Relaxed crystal structures

Rb2Ba2Ni3O9 (P-6m2), relaxed in r2SCAN+U:
{"group": "P-6m2", "cell": {"a": 11.682, "c": 4.806}, "sites": [["Ba", "1d", "1/3", "2/3", 0.5], ["Ba", "3j", 0.1877, 0.8123, 0], ["Rb", "1e", "2/3", "1/3", 0], ["Rb", "3k", 0.8156, 0.1844, 0.5], ["Ni", "6n", 0.4935, 0.5065, 0.2509], ["O", "3j", 0.4201, 0.5799, 0], ["O", "6l", 0.6334, 0.5797, 0], ["O", "3k", 0.5619, 0.4381, 0.5], ["O", "6m", 0.3477, 0.434, 0.5]]}

Ba2NiHfO6 (P-3m1), relaxed in r2SCAN+U:
{"group": "P-3m1", "cell": {"a": 5.823, "c": 5.157}, "sites": [["Ba", "2d", "1/3", "2/3", 0.1717], ["Ni", "1a", 0, 0, 0], ["Hf", "1b", 0, 0, 0.5], ["O", "6i", 0.8496, 0.1504, 0.2245]]}

PbNiO3 (P63/mmc), relaxed in r2SCAN+U:
{"group": "P6_3/mmc", "cell": {"a": 5.439, "c": 4.763}, "sites": [["Pb", "2c", "1/3", "2/3", 0.25], ["Ni", "2a", 0, 0, 0], ["O", "6h", 0.848, 0.696, 0.25]]}

SrNiO3 (P-3c1), relaxed in r2SCAN+U:
{"group": "P-3c1", "cell": {"a": 9.295, "c": 4.811}, "sites": [["Sr", "6f", 0.6687, 0, 0.25], ["Ni", "2b", 0, 0, 0], ["Ni", "4d", "1/3", "2/3", 0.1024], ["O", "6f", 0.1537, 0, 0.25], ["O", "12g", 0.4861, 0.6664, 0.3555]]}
